Relaxed structures: Ru3Lu on amorphous HfSiO4

The learned potential PET-MAD made the oxide and the electrode by melting and quenching. DFT then relaxed the atoms toward forces of 0.1 eV/Å.

A periodic stack of oxide and electrode (Hf19Lu17O76Ru52Si19), relaxed in r2SCAN:
183
Lattice="10.5 0 0 0 10.5 0 0 0 27.0049" pbc="T T T"
O 6.446 2.229 0.307
O 1.078 1.146 0.405
O 7.212 7.769 0.399
O 2.262 9.337 0.436
Si 10.068 1.821 0.496
Hf 9.173 8.999 0.467
O 5.173 9.428 1.028
O 3.998 6.857 1.25
O 9.661 7.285 1.216
O 5.866 5.07 1.303
Si 6.496 8.65 1.545
Hf 5.766 1.029 1.636
O 3.215 4.284 1.679
O 7.509 9.942 1.721
O 3.607 1.011 1.8
O 8.61 4.939 1.865
Si 4.34 5.433 1.88
O 9.58 1.973 2.026
Hf 1.725 10.345 2.042
O 10.193 9.868 2.143
Si 9.544 6.162 2.343
Hf 7.12 3.722 2.357
O 5.218 2.784 2.594
Hf 3.318 2.672 2.846
O 0.482 5.768 2.943
O 6.446 7.854 2.933
O 7.23 1.631 3.007
O 2.539 8.966 3.191
Hf 8.863 0.527 3.382
O 4.388 5.638 3.495
O 1.664 1.228 3.653
O 8.867 6.917 3.693
O 6.823 4.583 4.057
Si 7.574 7.816 4.12
O 7.985 9.326 4.508
Si 2.478 8.58 4.742
O 3.68 2.129 4.806
Si 3.79 5.947 4.948
Hf 0.538 5.957 4.902
O 9.783 4.332 5.038
Si 2.465 1.116 5.096
O 2.376 5.22 5.161
O 3.701 7.571 5.208
O 1.09 7.898 5.155
O 9.294 1.003 5.271
O 6.838 7.014 5.327
Si 6.536 5.389 5.407
O 2.694 10.026 5.534
O 4.986 5.428 5.949
O 1.708 1.635 6.425
Si 9.102 4.705 6.452
O 7.488 4.803 6.545
O 9.826 6.157 6.697
Lu 7.79 10.081 6.788
Hf 10.216 1.692 6.999
O 9.479 3.529 7.484
Lu 5.22 7.501 7.688
Lu 2.124 10.024 7.936
Lu 3.189 2.816 7.969
Ru 5.298 0 8.384
Lu 9.929 7.586 8.414
Ru 9.974 0.212 8.959
Ru 7.491 8.821 9.131
Ru 2.099 7.003 9.209
Ru 5.482 2.5 9.34
Ru 4.133 5.151 9.323
Ru 7.58 0.866 9.467
Lu 9.617 3.68 9.622
Ru 3.773 8.791 9.665
Ru 1.386 1.874 9.952
Ru 1.864 4.576 9.963
Ru 3.601 0.879 10.222
Ru 6.378 4.809 10.211
Ru 5.677 7.312 10.351
Ru 8.13 6.649 10.513
Ru 1.181 9.002 10.455
Ru 5.845 10.025 10.73
Ru 0.192 6.255 11.033
Ru 7.178 2.519 11.216
Ru 9.119 8.902 11.271
Lu 4.176 3.451 11.731
Lu 3.208 6.567 11.743
Lu 10.004 1.413 12.037
Ru 8.67 4.423 11.97
Ru 1.196 3.784 12.161
Ru 3.004 9.483 12.168
Ru 7.524 0.305 12.429
Ru 6.418 5.689 12.513
Ru 2.361 1.407 12.572
Ru 5.011 0.736 12.769
Ru 0.693 8.322 12.815
Ru 8.934 6.938 12.922
Lu 5.893 8.397 13.149
Ru 0.935 5.958 13.51
Ru 9.135 9.49 13.849
Lu 6.708 3.109 13.886
Ru 9.645 3.937 14
Ru 0.974 10.475 14.248
Ru 2.906 7.613 14.335
Ru 2.836 4.69 14.38
Ru 4.92 5.901 14.435
Ru 3.729 2.329 14.467
Ru 1.148 2.525 14.639
Ru 3.643 10.126 14.61
Ru 9.157 1.457 14.789
Ru 7.57 6.01 14.843
Ru 6.75 0.256 14.877
Ru 7.495 8.317 15.563
Lu 10.146 7.105 15.805
Ru 5.035 8.61 16.047
Ru 0.542 4.534 16.12
Ru 5.238 3.73 16.202
Ru 8.589 4.267 16.199
Ru 1.88 8.86 16.207
Ru 2.124 0.861 16.333
Ru 4.889 1.143 16.349
Ru 10.09 9.899 16.312
Ru 7.25 2.172 16.439
Ru 2.758 3.287 16.593
Lu 2.925 6.264 16.798
Lu 6.312 6.175 17.224
Lu 10.266 2.038 17.322
Lu 7.424 10.003 17.662
Lu 3.684 9.879 18.154
O 6.325 6.399 19.388
O 7.06 9.225 19.796
Si 6.915 7.639 20.227
O 4.286 10.382 20.315
O 2.916 6.269 20.768
O 5.59 4.044 20.941
Hf 4.828 5.885 21.047
O 8.267 7.163 20.978
O 8.195 3.122 21.281
O 0.325 6.798 21.329
O 5.643 7.804 21.267
O 9.839 9.304 21.32
Si 3.325 0.503 21.475
O 6.332 1.4 21.477
Hf 6.027 9.987 21.499
O 1.897 10.329 21.454
Si 6.604 3.021 21.627
Si 9.597 7.767 21.652
O 3.252 2.082 21.774
O 1.415 4.401 21.788
Si 1.662 5.982 21.764
O 0.253 1.865 22.367
Hf 0.328 10.356 22.688
O 4.284 10.376 22.785
Hf 8.906 2.458 23.008
Hf 1.912 2.935 22.975
O 4.681 5.84 22.952
O 7.046 9.169 23.028
O 6.733 3.245 23.274
O 1.934 6.447 23.328
O 9.398 7.828 23.352
O 1.302 9.12 23.985
O 9.921 3.759 24.12
Si 7.943 8.356 24.069
Si 4.001 0.455 24.316
O 2.519 1.145 24.273
O 2.74 3.992 24.407
Hf 3.703 5.675 24.598
O 0.075 0.774 24.803
O 5.147 1.415 24.829
O 7.475 7.002 24.755
Hf 0.743 7.263 24.83
O 8.077 1.859 24.907
Si 8.953 0.475 24.973
Hf 6.351 2.906 25.277
O 8.276 9.432 25.317
O 3.695 9.772 25.385
O 5.295 4.613 25.54
Si 9.547 4.317 25.606
O 10.21 5.784 25.673
O 5.012 7.114 25.659
Hf 1.588 10.293 25.7
O 2.458 7.001 25.786
O 7.904 4.446 25.853
O 0.156 8.76 26.168
Hf 6.613 6.063 26.254
O 10.061 3.23 26.712
O 9.142 0.625 26.78
Hf 3.805 8.179 26.844

A periodic stack of oxide and electrode (Hf19Lu17O76Ru52Si19), relaxed in r2SCAN:
183
Lattice="10.5 0 0 0 10.5 0 0 0 27.114" pbc="T T T"
Hf 9.964 4.734 0.212
O 2.315 10.469 0.19
O 1.583 4.717 0.308
O 1.404 7.578 0.435
O 9.002 1.068 0.595
O 5.056 0.69 0.73
Hf 5.514 9.218 0.815
O 3.931 5.291 0.865
O 7.362 8.87 1.029
O 3.34 2.649 1.107
Hf 0.91 9.457 1.201
Si 2.8 4.207 1.27
O 10.13 3.224 1.533
Hf 8.46 7.339 1.467
Si 9.758 1.733 1.899
O 5.899 3.599 2.032
O 9.673 5.724 2.046
O 6.891 6.196 2.034
O 0.563 0.791 2.261
O 9.76 8.73 2.47
O 4.714 8.781 2.519
Hf 4.954 1.954 2.575
O 2.462 4.18 2.83
Si 6.428 4.885 2.895
O 2.006 9.139 2.932
O 6.413 0.796 3.122
O 8.891 1.621 3.257
Si 3.541 9.286 3.442
O 3.502 0.472 3.5
O 7.716 4.413 3.758
O 5.253 5.232 4.008
Si 7.71 0.847 4.053
Hf 9.336 5.465 4.082
Si 9.459 8.919 4.093
Hf 1.556 0.633 4.223
Si 1.829 4.054 4.302
O 8.121 9.798 4.319
O 4.821 2.665 4.438
O 1.156 2.569 4.494
O 0.794 5.249 4.507
O 9.164 7.391 4.557
O 3.615 8.553 4.855
O 0.13 9.761 4.888
Si 4.623 4.165 5.053
O 3.037 4.313 5.332
O 7.565 1.673 5.465
O 9.374 4.698 5.987
O 2.317 0.401 6.076
O 1.493 7.479 6.186
Si 3.114 7.761 6.173
O 5.317 4.007 6.527
O 4.076 6.574 6.513
Lu 9.36 2.669 6.631
O 5.032 0.334 6.773
Hf 6.044 2.084 6.801
Hf 0.223 5.96 6.937
Lu 0.753 9.428 7.221
Si 3.464 0.17 7.312
O 3.174 8.963 7.338
Lu 4.565 5.425 8.159
Ru 1.168 1.905 8.69
Ru 1.077 4.655 8.838
Ru 9.501 0.732 8.866
Ru 7.424 1.988 8.931
Ru 9.042 8.756 9.032
Lu 6.107 9.969 8.992
Ru 9.314 3.657 9.111
Ru 9.047 6.175 9.221
Ru 6.724 7.206 9.201
Ru 6.948 4.529 9.433
Ru 0.894 7.362 9.443
Ru 3.346 0.84 9.475
Ru 3.313 8.479 9.505
Ru 5.196 2.289 10.022
Ru 2.841 5.74 10.345
Ru 2.681 3.325 10.6
Lu 1.068 10.079 10.588
Ru 0.092 2.415 10.821
Ru 4.985 7.193 10.914
Ru 5.081 4.549 11.147
Ru 8.549 10.428 11.112
Ru 9.462 7.784 11.23
Ru 7.508 6.145 11.341
Lu 0.22 5.208 11.541
Ru 6.329 0.709 11.642
Ru 4.198 9.839 11.564
Lu 7.77 3.144 11.738
Ru 6.963 8.528 11.745
Ru 2.071 7.679 11.788
Ru 3.974 1.894 12.302
Ru 10.041 0.895 12.766
Ru 1.552 2.666 12.781
Ru 2.178 0.217 13.068
Lu 3.345 5.271 13.126
Ru 0.017 8.809 13.107
Ru 6.3 5.352 13.392
Ru 3.664 8.432 13.549
Ru 9.688 3.272 13.702
Ru 5.505 2.911 13.911
Ru 5.998 7.655 13.881
Ru 8.159 9.339 13.872
Lu 8.962 6.451 14.055
Ru 7.911 1.551 14.247
Lu 5.358 0.105 14.427
Ru 1.488 7.261 14.372
Ru 1.03 4.719 14.523
Ru 0.231 0.892 15.129
Ru 7.617 4.036 15.059
Lu 2.694 2.397 15.267
Ru 2.22 9.654 15.298
Ru 10.243 8.671 15.755
Ru 4.453 8.324 15.967
Lu 5.18 5.599 16.093
Ru 7.315 8.006 16.101
Ru 8.432 10.367 16.161
Ru 5.208 2.459 16.317
Ru 0.322 6.099 16.372
Lu 9.973 3.208 16.547
Ru 8.183 5.832 16.675
Ru 3.857 0.356 16.795
Ru 7.418 1.889 16.777
Ru 2.022 7.775 16.918
Lu 0.919 10.452 17.656
Lu 6.077 9.918 17.782
Lu 9.586 7.63 18.35
Lu 7.16 4.011 18.407
O 9.825 9.675 19.055
O 0.163 1.407 20.043
Si 10.061 10.416 20.451
O 10.322 3.906 20.849
O 9.969 6.658 20.76
O 7.8 4.871 20.93
O 4.984 3.186 21.132
Si 0.598 2.506 21.204
O 2.219 2.767 21.205
O 0.754 9.589 21.175
Si 9.39 5.186 21.28
O 8.773 10.276 21.435
Si 3.69 2.523 21.87
O 3.846 0.926 22.137
Hf 6.101 4.541 22.085
Hf 0.672 7.867 22.052
O 4.86 5.977 22.423
O 0.073 1.721 22.535
O 2.642 8.412 22.488
O 9.541 5.303 22.911
O 1.509 6.112 22.9
O 3.817 3.321 23.317
Hf 8.576 9.891 23.337
Hf 3.411 6.812 23.512
Hf 3.457 10.071 23.465
O 6.875 0.418 23.574
O 1.068 3.708 23.696
O 7.463 8.268 23.653
O 10.2 8.443 23.679
O 6.787 4.155 23.84
Si 0.433 5.148 23.752
O 4.764 8.395 23.98
O 1.938 0.315 24.343
Hf 0.674 1.9 24.432
Si 6.237 8.1 24.687
O 9.386 0.592 24.85
Si 3.574 3.681 24.878
O 4.644 0.642 25.005
O 3.384 5.309 25.006
Si 6.278 0.483 25.054
O 2.223 7.605 25.079
O 0.188 5.648 25.259
O 6.234 6.639 25.369
O 2.454 2.661 25.502
Hf 6.474 4.666 25.701
Hf 0.224 7.776 25.721
O 6.411 9.44 25.707
O 4.878 3.373 25.803
O 7.195 1.533 25.909
O 9.906 2.719 25.885
Si 8.831 1.496 26.157
Hf 3.504 1.306 26.712
O 8.039 4.352 26.722
O 10.259 9.37 26.688
Hf 2.993 6.64 26.809
O 9.257 6.82 26.858
O 4.372 7.972 26.922

A periodic stack of oxide and electrode (Hf19Lu17O76Ru52Si19), relaxed in r2SCAN:
183
Lattice="10.5 0 0 0 10.5 0 0 0 26.6726" pbc="T T T"
Hf 7.931 2.918 0.047
O 5.107 9.191 0.022
Hf 0.919 2.074 0.239
O 3.103 5.303 0.369
O 9.507 1.984 0.595
Hf 9.818 6.321 0.619
Si 1.7 9.012 0.685
O 0.735 7.739 0.772
O 7.617 9.582 0.785
O 0.898 10.384 1.278
Si 4.63 8.66 1.498
O 4.992 7.078 1.592
O 8.405 7.096 1.577
O 3.034 8.853 1.607
O 1.927 2.55 1.892
O 7.249 3.026 2.043
O 10.315 4.993 2.02
Hf 3.874 5.62 2.111
O 4.436 3.486 2.215
Hf 7.751 8.691 2.636
O 5.593 9.333 2.603
Si 3.167 2.488 2.871
Si 5.94 3.442 2.932
O 9.613 9.177 2.925
Si 0.206 10.331 2.859
O 3.877 1.102 3.121
O 9.983 1.218 3.275
O 5.937 5.035 3.364
O 2.656 6.342 3.426
Si 10.051 5.046 3.613
O 1.448 9.976 3.796
O 7.349 0.042 3.926
Hf 8.186 1.798 3.909
O 8.453 4.891 3.931
O 6.035 2.378 4.113
O 7.198 7.33 4.087
Hf 5.232 0.166 4.247
O 2.866 3.298 4.247
O 0.137 6.425 4.228
O 0.27 3.812 4.421
Si 7.125 5.771 4.355
O 3.883 9.272 4.626
Si 1.684 6.578 4.728
Si 2.355 9.483 5.053
Si 1.667 3.768 5.283
O 1.836 7.984 5.483
O 8.16 2.384 5.737
O 1.992 5.307 5.715
O 6.782 5.405 5.899
O 2.164 0.134 6.183
O 5.03 0.612 6.191
O 1.725 2.739 6.515
Hf 7.035 3.591 6.981
Hf 3.556 1.66 7.057
Ru 8.079 0.913 7.531
Lu 0.463 0.957 7.477
O 5.098 3.164 7.479
Lu 7.131 7.101 7.817
Ru 5.453 10.494 8.312
Ru 8.504 9.318 8.775
Ru 8.406 4.808 8.878
Ru 9.916 6.999 9.078
Ru 8.924 2.408 9.169
Ru 2.591 0.693 9.338
Ru 0.437 9.569 9.65
Lu 5.202 3.005 9.678
Lu 3.335 8.547 9.732
Ru 7.121 0.822 9.957
Ru 6.217 8.873 10.083
Ru 0.146 1.799 10.618
Ru 6.755 5.477 10.611
Ru 8.205 7.415 10.654
Ru 4.668 0.499 10.782
Lu 2.768 5.187 10.89
Ru 0.89 7.464 11.043
Ru 2.683 2.35 11.081
Lu 9.893 4.737 11.21
Ru 7.469 3.165 11.258
Ru 9.029 10.183 11.267
Ru 5.155 7.096 11.559
Lu 1.424 10.268 12.203
Ru 6.838 0.882 12.486
Ru 5.415 4.553 12.498
Ru 2.76 7.451 12.577
Ru 7.07 8.77 12.587
Ru 4.55 9.537 12.591
Ru 9.658 7.987 12.747
Ru 9.304 1.89 12.837
Ru 1.224 3.174 12.853
Lu 4.181 1.945 13.508
Ru 3.133 4.872 13.534
Lu 7.793 5.968 13.512
Ru 0.607 5.846 13.557
Ru 7.103 3.088 13.797
Ru 8.748 10.182 13.808
Ru 9.593 3.872 14.265
Lu 5.071 7.372 14.305
Ru 0.789 8.432 14.648
Ru 3.056 9.471 14.65
Ru 6.112 10.249 14.749
Lu 1.025 1.192 15.193
Ru 5.207 4.608 15.159
Ru 2.456 6.664 15.23
Ru 1.411 4.174 15.504
Ru 8.397 1.442 15.594
Ru 7.622 8.376 15.575
Ru 5.988 2.118 15.957
Ru 7.696 4.202 16.093
Ru 9.74 9.432 16.149
Lu 9.842 6.326 16.232
Ru 3.845 0.729 16.258
Ru 3.446 3.161 16.283
Ru 6.748 6.368 16.482
Ru 4.765 8.984 16.618
Ru 9.955 3.161 16.707
Ru 4.254 6.677 16.929
Lu 1.759 8.886 17.488
Ru 5.491 4.052 17.569
Lu 7.046 10.236 17.637
Ru 9.955 0.859 17.659
Ru 7.783 2.431 17.885
Lu 2.362 5.222 17.952
Lu 1.809 2.186 18.45
Lu 5.639 6.211 19.261
O 1.577 4.08 19.658
Si 0.803 6.57 19.819
O 0.506 8.223 19.797
O 6.004 9.525 20.115
O 9.858 5.863 20.275
O 8.655 9.435 20.367
O 3.079 10.017 20.367
O 7.317 7.143 20.561
O 2.161 1.991 20.814
Si 7.289 8.725 20.842
Si 4.488 9.309 20.835
O 6.474 4.716 20.854
O 4.368 7.691 20.927
Si 10.165 9.078 20.9
O 0.516 10.432 21.053
Si 2.027 0.458 21.233
Hf 8.29 5.422 21.337
O 1.681 6.315 21.386
Hf 1.726 4.075 21.588
O 3.657 4.681 21.743
O 10.043 8.194 22.257
O 4.618 9.993 22.304
Hf 5.389 3.986 22.416
O 7.01 8.903 22.43
O 5.776 2.109 22.475
O 8.415 3.649 22.461
Hf 3.665 6.729 22.615
O 8.128 0.88 22.798
O 10.466 2.054 22.836
O 2.17 0.474 22.918
O 0.143 4.982 22.86
Si 8.868 2.224 23.132
O 2.273 8.281 23.087
Hf 6.246 0.342 23.213
O 5.493 5.923 23.195
O 8.121 6.124 23.298
Hf 0.712 6.955 23.31
O 2.163 3.075 23.5
Si 1.319 1.715 23.686
Hf 6.613 7.484 23.899
O 2.456 5.865 24.025
O 4.619 8.055 24.026
Hf 3.325 9.582 24.256
Hf 9.287 4.788 24.386
O 4.641 3.642 24.459
O 4.572 0.804 24.576
O 8.69 2.741 24.702
O 6.835 9.745 24.818
O 1.061 1.132 25.134
O 10.233 6.472 25.062
Si 4.682 2.252 25.377
Hf 2.694 4.348 25.357
O 6.982 7.492 25.803
O 2.24 9.275 25.845
O 0.815 3.835 25.865
O 6.117 2.25 26.133
O 3.284 2.481 26.184
O 8.53 4.787 26.322
Si 6.701 9.053 26.281

A periodic stack of oxide and electrode (Hf19Lu17O76Ru52Si19), relaxed in r2SCAN:
183
Lattice="10.5 0 0 0 10.5 0 0 0 25.7374" pbc="T T T"
O 9.091 1.882 0.202
O 3.849 3.11 0.203
Si 0.162 1.613 0.335
O 1.646 4.567 0.35
O 9.788 6.59 0.445
O 0.48 0.024 0.495
O 6.475 2.297 0.621
O 3.443 10 0.63
Hf 4.807 1.302 0.86
Si 7.962 2.64 1.112
O 8.276 4.21 1.067
Hf 1.057 6.332 1.142
O 7.111 7.267 1.092
O 9.348 8.917 1.628
O 0.702 2.307 1.713
O 3.369 5.531 1.685
O 1.537 8.512 1.77
Hf 2.544 3.364 1.908
Si 0.235 9.646 1.852
O 4.325 8.042 1.977
Si 3.128 9.08 1.968
Hf 8.669 5.828 2.127
O 5.996 0.096 2.178
O 3.51 1.663 2.399
O 8.075 1.91 2.613
O 0.092 5.759 2.754
Hf 6.093 8.009 2.968
O 0.311 0.044 3.174
Si 4.062 5.527 3.23
Si 6.826 1.016 3.283
O 4.148 3.908 3.332
O 5.534 6.168 3.3
O 3.028 9.669 3.486
O 8.031 7.396 3.58
O 1.633 3.504 3.664
O 8.182 4.677 3.652
Hf 0.305 2.05 3.932
O 5.83 1.928 4.131
O 2.89 6.122 4.167
O 7.615 10.412 4.187
O 10.45 8.098 4.519
O 5.266 8.638 4.616
Hf 3.846 2.263 4.688
Si 8.982 7.59 4.9
Si 3.893 9.39 4.901
O 1.773 1.276 4.963
O 10.164 3.758 5.127
Si 8.707 4.531 5.137
Hf 1.034 9.678 5.211
Hf 1.568 5.082 5.309
O 4.138 0.326 5.563
O 9.792 0.546 5.596
O 8.966 6.121 5.709
Si 8.289 10.329 5.668
O 2.946 3.804 5.78
O 2.738 8.683 5.785
O 8.341 8.704 5.915
O 7.678 3.757 6.067
O 4.738 2.459 6.617
O 7.471 0.612 6.795
Hf 6.67 2.428 7.093
Ru 1.309 8.839 7.643
Lu 3.569 0.651 7.766
Lu 3.616 4.029 7.839
Ru 1.418 6.124 7.794
Lu 0.083 1.009 7.947
Lu 9.193 6.43 8.096
Ru 0.689 4.001 8.742
Ru 7.487 8.59 8.843
Lu 3.773 7.594 8.907
Ru 6.978 3.856 9.191
Ru 9.692 9.324 9.443
Ru 6.589 6.343 9.56
Ru 2.178 2.197 9.691
Ru 5.193 2.294 9.825
Ru 9.23 2.84 9.868
Ru 0.847 7.538 9.975
Ru 1.889 9.915 9.97
Ru 2.178 5.354 10.226
Lu 7.518 0.647 10.342
Ru 4.317 0.137 10.388
Ru 4.563 5.12 10.476
Ru 9.682 5.242 10.547
Ru 5.739 8.762 10.569
Ru 10.472 0.926 10.908
Lu 8.449 7.612 11.423
Ru 2.948 7.785 11.623
Ru 3.652 3.157 11.676
Lu 7.069 4.171 11.763
Ru 2.358 0.775 12.049
Lu 0.893 3.504 12.022
Ru 5.513 6.78 12.002
Ru 0.6 9.147 12.087
Ru 0.704 6.53 12.236
Ru 8.827 2.169 12.659
Ru 3.027 5.438 12.733
Lu 5.483 1.325 12.93
Ru 8.905 10.113 12.864
Ru 4.446 9.236 12.986
Ru 9.329 5.133 13.343
Ru 6.835 8.854 13.636
Ru 0.469 1.188 13.746
Ru 4.953 4.319 13.82
Ru 7.054 6.22 13.81
Ru 2.95 2.526 14.015
Ru 9.56 7.569 14.02
Ru 1.832 7.998 14.03
Ru 3.128 0.059 14.493
Ru 7.509 3.554 14.469
Ru 7.574 1.074 14.675
Ru 1.244 5.497 14.701
Lu 4.346 7.027 14.743
Ru 10.23 3.29 14.765
Ru 0.492 9.78 15.124
Ru 8.509 9.559 15.515
Ru 5.148 2.53 15.595
Ru 8.704 5.401 15.84
Ru 3.242 4.264 15.864
Lu 5.446 10.035 15.948
Ru 7.167 7.525 15.961
Ru 6.043 4.876 16.12
Ru 2.471 9.029 16.429
Lu 1.801 1.828 16.49
Lu 10.335 7.509 16.667
Ru 0.501 4.562 16.839
Lu 8.02 2.801 16.946
Ru 2.506 6.52 17.103
Ru 5.019 6.866 17.248
Lu 3.625 4.347 18.607
O 10.363 7.792 18.853
Si 1.364 6.866 19.047
Lu 3.857 8.662 18.982
O 6.729 1.013 19.374
O 8.416 9.455 19.386
O 4.666 2.68 19.653
Si 9.889 9.001 19.822
O 0.43 10.23 19.923
O 0.751 5.628 19.974
O 2.12 3.013 20.107
O 2.139 7.921 20.183
Si 7.236 10.19 20.179
Si 6.059 2.187 20.306
O 5.923 9.174 20.255
O 7.214 3.279 20.541
O 3.215 10.421 20.505
O 3.404 5.069 20.954
Hf 3.353 1.846 21.134
O 10.122 8.4 21.342
Hf 1.63 9.541 21.342
Hf 1.387 4.462 21.374
O 4.824 7.193 21.453
O 7.648 0.073 21.683
O 5.395 1.632 21.727
Si 5.965 8.321 21.676
O 7.426 7.73 21.857
Si 4.435 5.713 21.986
O 0.233 3.086 22.363
Hf 7.47 3.98 22.361
O 8.94 5.232 22.372
O 1.739 0.794 22.491
O 5.703 4.877 22.461
Hf 9.164 7.155 22.659
O 2.705 3.057 22.813
O 1.037 6.213 22.765
O 5.408 9.343 22.826
Si 1.312 2.226 23.191
O 2.557 8.514 23.157
Hf 6.753 0.617 23.415
O 3.541 5.954 23.393
O 7.49 2.432 23.511
Si 2.17 6.967 23.594
O 10.011 8.259 24.077
O 7.63 6.989 24.41
Hf 4.093 9.301 24.437
O 4.953 0.598 24.612
O 7.693 9.968 24.707
O 0.987 2.062 24.756
O 5.204 7.912 25.088
O 2.317 6.952 25.209
Hf 3.65 5.007 25.403
Si 6.36 6.811 25.412
O 5.586 5.416 25.491
Hf 8.723 8.468 25.493

A periodic stack of oxide and electrode (Hf19Lu17O76Ru52Si19), relaxed in r2SCAN:
183
Lattice="10.5 0 0 0 10.5 0 0 0 27.6619" pbc="T T T"
O 9.967 7.869 0.109
Hf 8.175 6.319 0.271
O 4.2 8.52 0.454
O 1.224 10.072 0.458
O 9.966 2.945 0.606
O 6.703 5.032 0.565
Si 5.533 4.035 1.027
O 4.054 4.828 1.23
O 9.276 0.119 1.533
Hf 0.717 6.913 1.716
O 7.426 7.588 1.733
O 2.799 6.804 1.867
Si 4.472 9.095 2.002
O 5.751 10.098 2.033
O 9.463 5.934 2.112
Hf 7.614 9.543 2.059
Si 1.562 10.115 2.054
Hf 9.772 1.959 2.267
O 3.124 9.922 2.306
O 1.458 4.726 2.396
Si 2.975 5.276 2.434
O 5.845 3.485 2.488
O 0.692 8.862 2.666
O 1.04 0.968 2.804
O 7.897 1.939 2.913
O 4.881 7.838 2.918
Si 7.038 3.164 3.57
O 7.993 4.508 3.701
Hf 7.72 6.634 3.655
O 0.944 6.76 3.83
O 8.469 8.753 3.775
Hf 10.349 4.965 3.922
O 3.255 2.156 4.043
O 10.292 2.902 3.968
O 3.603 5.325 3.953
Hf 10.36 8.301 4.591
O 3.555 9.142 4.735
Hf 1.442 1.911 4.842
Hf 4.432 7.317 4.808
O 6.283 2.71 4.905
O 9.287 6.506 4.89
O 6.253 6.612 4.873
O 1.463 4.24 5.214
O 0.57 0.118 5.512
Si 2.875 4.959 5.485
Hf 4.449 2.238 5.555
O 2.872 6.462 6.061
Si 3.926 9.588 6.226
O 4.046 4.152 6.27
O 4.726 0.465 6.444
O 2.517 1.942 6.486
O 0.389 8.368 6.498
O 4.858 8.309 6.659
O 2.552 9.615 7.098
Si 0.76 9.96 7.118
Lu 1.748 7.282 7.948
Lu 3.031 1.076 8.426
Lu 4.792 4.551 8.474
Lu 5.223 7.986 8.815
Lu 8.404 0.812 9.448
Ru 9.159 4.898 9.41
Ru 0.532 10.333 9.408
Ru 9.048 7.804 9.497
Ru 0.483 2.573 9.797
Ru 1.004 5.3 9.799
Ru 7.033 6.207 9.809
Ru 5.248 2.198 10.143
Ru 2.805 3.546 10.083
Ru 3.326 6.326 10.232
Ru 3.012 9.248 10.335
Ru 0.898 7.869 10.449
Ru 5.295 10.292 10.443
Ru 6.941 3.786 10.537
Ru 7.098 8.718 10.859
Ru 2.308 1.205 11.117
Ru 9.107 3.143 11.256
Ru 4.849 4.879 11.441
Ru 9.41 9.356 11.483
Ru 10.395 1.126 11.835
Lu 9.393 6.086 11.865
Ru 6.675 6.457 12.238
Lu 7.068 1.052 12.432
Ru 4.09 2.694 12.388
Lu 1.508 3.877 12.376
Ru 1.814 6.578 12.372
Lu 4.557 7.933 12.636
Ru 4.156 0.179 12.698
Lu 1.536 9.315 12.688
Ru 6.827 3.799 13.275
Ru 7.613 8.732 13.34
Ru 2.012 1.305 13.779
Ru 9.623 0.061 13.938
Ru 10.051 7.853 13.952
Lu 9.48 3.082 14.202
Lu 4.453 5.063 14.278
Ru 0.627 5.372 14.7
Ru 2.343 7.349 14.668
Lu 7.779 6.379 14.833
Ru 6.09 9.594 14.935
Ru 3.341 9.733 14.879
Lu 4.881 1.763 15.037
Ru 7.724 1.179 15.218
Ru 2.452 3.339 15.221
Ru 0.808 9.612 15.523
Ru 7.003 3.646 15.8
Ru 4.671 7.415 15.793
Ru 8.64 9.12 15.931
Ru 9.987 1.196 16.329
Ru 0.162 7.185 16.348
Ru 2.175 1.056 16.513
Ru 2.466 5.628 16.542
Ru 0.486 3.444 16.609
Ru 9.024 4.719 16.66
Ru 4.584 3.921 16.951
Ru 6.234 5.821 17.009
Ru 2.387 8.266 17.107
Ru 6.489 0.563 17.176
Ru 6.519 8.49 17.183
Ru 4.329 9.825 17.166
Ru 8.554 7.081 17.51
Ru 4.216 1.757 17.728
Lu 10.441 9.645 18.113
Lu 4.298 6.891 18.541
Lu 2.277 3.603 18.627
O 9.862 9.889 20.32
O 7.851 7.876 20.535
O 4.828 6.432 20.669
Si 9.077 8.701 21.146
O 1.458 1.529 21.16
O 2.925 3.718 21.204
O 7.689 4.898 21.405
Hf 6.703 6.562 21.493
Hf 10.159 0.946 21.68
O 9.26 2.677 21.708
O 10.171 7.756 21.849
Si 2.659 2.275 21.943
Hf 3.537 5.507 21.869
O 4.052 1.483 22.101
O 10.264 5.104 22.081
O 1.966 6.561 22.066
Si 8.925 4.192 22.176
O 8.501 9.726 22.346
Si 0.417 6.516 22.552
O 5.964 9.716 23.012
O 5.149 5.966 23.145
O 7.353 7.481 23.14
Si 7.397 9.06 23.386
O 0.181 0.399 23.453
Hf 5.309 0.966 23.488
O 6.894 2.069 23.514
O 2.159 2.506 23.49
O 8.467 4.171 23.754
O 3.329 4.673 24.039
O 0.398 6.647 24.157
Si 7.319 3.291 24.496
Si 4.836 5.257 24.587
Si 2.321 3.52 24.727
O 5.934 4.1 24.8
Si 0.682 0.067 24.933
O 7.791 9.428 24.916
O 2.284 0.002 25.06
O 0.872 3.944 25.214
O 4.819 1.28 25.373
O 0.089 9.123 25.544
O 8.03 2.858 25.872
O 5.41 9.218 25.911
O 10.408 1.049 26.039
O 4.527 5.988 25.968
Hf 0.515 7.1 26.047
O 3.123 3.084 26.06
O 2.47 7.965 26.202
Si 6.957 8.903 26.237
Hf 9.838 3.45 26.395
Hf 3.567 9.753 26.428
O 7.262 7.351 26.523
O 9.518 5.443 26.643
Si 4.232 2.076 26.679
Hf 9.861 9.981 27.336
O 5.284 2.929 27.548
O 1.505 6.059 27.516
Hf 3.425 6.71 27.478
O 7.72 9.7 27.477
O 3.62 0.88 27.552
